Relaxed surfaces of HgCd4S5 (R3m)

Miller indices refer to the conventional cell with roughly a = 4.2 Å, c = 51.4 Å. A slab's termination, or an adsorbate's site, needn't be the most stable one. Unless it was free, the lattice is the bulk crystal's, which may come from another functional.

A (11-20) slab (20 Cd, 5 Hg and 25 S atoms), relaxed in r2SCAN+rVV10:
50
Lattice="7.1779 0 0 2.3926 16.8995 0 0 0 22.6684" pbc="T T F"
S 7.191 2.57 7.037
S 2.41 9.301 7.045
S 7.186 12.672 7.044
S 4.76 16.02 6.955
S 4.803 5.914 7.05
Cd 2.647 6.931 7.641
Cd 7.425 10.301 7.644
Cd 5.018 13.66 7.632
Hg 0.247 0.204 7.653
Cd 5.015 3.542 7.658
Hg 5.843 16.751 9.095
Cd 1.111 3.31 9.188
Cd 5.886 6.675 9.193
Cd 3.496 10.06 9.187
Cd 8.276 13.437 9.181
S 3.494 2.439 9.274
S 1.114 5.852 9.277
S 5.895 9.218 9.281
S 3.498 12.602 9.282
S 8.285 15.973 9.274
S 7.124 2.52 11.334
Cd 4.695 3.287 11.334
S 4.729 5.847 11.334
Cd 2.328 6.699 11.334
S 2.341 9.247 11.334
Cd 7.109 10.077 11.334
S 7.125 12.624 11.334
Cd 4.716 13.457 11.334
S 4.753 15.999 11.334
Hg 9.52 16.857 11.334
S 3.494 2.439 13.394
S 1.114 5.852 13.392
S 5.895 9.218 13.388
S 3.498 12.602 13.386
S 8.285 15.973 13.394
Cd 1.111 3.31 13.481
Cd 5.886 6.675 13.475
Cd 3.496 10.06 13.482
Cd 8.276 13.437 13.487
Hg 5.843 16.751 13.573
Hg 0.247 0.204 15.016
Cd 5.015 3.542 15.01
Cd 2.647 6.931 15.028
Cd 7.425 10.301 15.025
Cd 5.018 13.66 15.037
S 7.191 2.57 15.631
S 4.803 5.914 15.618
S 2.41 9.301 15.623
S 7.186 12.672 15.625
S 4.76 16.02 15.713

A (0 1 -1 20) slab (20 Cd, 5 Hg and 25 S atoms), relaxed in r2SCAN+rVV10 with the first 10 atoms held:
50
Lattice="4.1442 0 0 0 29.2928 0 0 0 22.6982" pbc="T T F"
Cd 2.072 2.886 11.344
S 0 7.28 11.343
Cd 2.072 8.737 11.333
S 0 13.13 11.331
S 0 1.427 11.351
Hg 2.072 14.612 11.355
S 0 19.014 11.367
Cd 2.072 20.469 11.353
S 0 24.864 11.355
Cd 2.072 26.326 11.351
S 0 18.962 6.987
S 0 1.332 7.064
S 0 7.179 7.055
S 0 13.072 7.077
S 0 24.787 7.057
Cd 2.072 8.36 7.644
Cd 2.072 2.511 7.656
Cd 2.072 14.241 7.692
Hg 2.072 20.124 7.673
Cd 2.072 25.964 7.653
Cd 0 0.005 9.205
Cd 0 5.856 9.196
Cd 0 11.705 9.188
Hg 0 17.648 9.151
Cd 0 23.461 9.192
S 2.072 4.384 9.295
S 2.072 10.234 9.281
S 2.072 16.142 9.294
S 2.072 21.992 9.325
S 2.072 27.827 9.303
S 2.072 4.382 13.396
S 2.072 10.254 13.367
S 2.072 16.126 13.421
S 2.072 21.973 13.405
S 2.072 27.827 13.4
Cd 0 0.003 13.497
Cd 0 5.852 13.479
Cd 0 17.592 13.505
Cd 0 23.442 13.503
Hg 0 11.767 13.572
Cd 2.072 2.51 15.037
Hg 2.072 8.341 14.973
Cd 2.072 14.249 15.042
Cd 2.072 20.103 15.047
Cd 2.072 25.955 15.042
S 0 1.335 15.635
S 0 7.174 15.634
S 0 18.925 15.644
S 0 24.779 15.638
S 0 13.092 15.702

A (11-23) slab (20 Cd, 5 Hg and 25 S atoms), relaxed in r2SCAN+rVV10 with the first 18 atoms held:
50
Lattice="7.1779 0 0 -1.1963 17.0261 0 0 0 24.3532" pbc="T T F"
S 3.589 12.31 10.477
Cd 1.196 13.137 10.578
S 1.196 15.65 10.887
Hg 5.982 16.519 10.993
S 0 2.023 11.303
Cd 4.785 2.845 11.404
S 4.785 5.363 11.713
Cd 2.393 6.197 11.815
S 2.393 8.713 12.124
Cd 0 9.543 12.225
S 0 12.058 12.534
Cd 4.785 12.884 12.635
S 4.785 15.398 12.943
Hg 2.393 16.266 13.05
S 3.589 1.771 13.36
Cd 1.196 2.592 13.461
S 1.196 5.111 13.77
Cd 5.982 5.945 13.872
S -0.07 2.199 7.07
S 4.811 5.93 7.483
Cd 5.223 3.509 7.647
S 2.453 9.215 7.902
Cd 2.64 6.773 8.235
S 0.145 12.604 8.347
Cd 0.316 10.171 8.618
S 4.981 15.963 8.696
Cd 5.165 13.543 9.001
Cd 1.051 2.912 9.066
S 3.535 2.322 9.271
Hg 2.883 16.952 9.363
Cd 5.976 6.385 9.643
S 1.155 5.468 9.728
S 5.954 8.909 10.113
Cd 3.569 9.78 10.069
S 5.956 8.485 14.18
Cd 3.549 9.3 14.332
S 3.614 11.859 14.64
Cd 1.162 12.568 14.709
S 0.944 15.144 14.914
Hg 5.679 16.458 15.043
Cd 5.111 2.755 15.071
Cd 2.721 6.023 15.495
S 0.122 1.734 15.624
Cd 0.322 9.307 15.925
S 4.904 5.011 15.974
Cd 5.257 12.703 16.331
Hg 2.808 15.152 16.307
S 2.502 8.3 16.399
S 0.191 11.609 16.83
S 4.919 15.012 17.244

A (11-26) slab (24 Cd, 6 Hg and 30 S atoms), relaxed in r2SCAN+rVV10 with the first 26 atoms held:
60
Lattice="7.1779 0 0 2.3926 17.4002 0 0 0 27.8601" pbc="T T F"
Cd 4.785 2.29 11.412
S 3.589 11.799 11.61
Cd 8.374 12.607 11.809
S 4.785 4.754 12.016
Cd 2.393 5.57 12.217
S 8.374 15.067 12.412
Hg 5.982 15.917 12.62
S 2.393 8.032 12.82
Cd 7.178 8.844 13.019
S 3.589 0.992 13.227
Cd 1.196 1.796 13.425
S 7.178 11.305 13.623
Cd 4.785 12.114 13.821
S 1.196 4.26 14.029
Cd 5.982 5.077 14.229
S 4.785 14.574 14.424
Hg 2.393 15.423 14.633
S 5.982 7.539 14.833
Cd 3.589 8.351 15.032
S 7.178 0.499 15.24
Cd 4.785 1.303 15.437
S 3.589 10.812 15.635
Cd 8.374 11.62 15.834
S 4.785 3.767 16.041
Cd 2.393 4.583 16.242
S 8.374 14.08 16.437
S 7.283 2.532 7.053
S 4.83 5.731 7.881
Cd 5.175 3.221 7.98
Cd 2.692 6.539 8.713
S 2.459 9.02 8.685
Cd 1.415 2.671 9.08
S 3.687 1.727 9.274
Cd 7.499 9.865 9.511
S 7.321 12.325 9.539
S 1.175 5.123 10.079
Cd 5.982 5.983 10.054
Cd 5.165 13.191 10.277
S 4.968 15.634 10.287
S 5.954 8.45 10.86
Cd 3.574 9.32 10.891
Hg 2.864 16.563 11.053
S 7.225 1.564 11.216
Hg 5.961 15.459 16.366
S 2.4 7.068 16.874
Cd 1.563 1.208 17.039
Cd 7.146 7.796 17.064
S 3.776 0.156 17.515
S 7.18 10.314 17.686
Cd 6.35 4.397 17.848
Cd 4.739 11.081 17.841
S 1.357 3.349 18.216
S 4.708 13.667 18.268
Cd 4 7.617 18.669
Hg 2.192 13.773 18.669
S 6.165 6.559 19.039
Cd 1.596 10.633 19.535
Hg 6.395 13.309 19.835
S 3.847 9.815 19.853
S 8.467 12.859 20.85
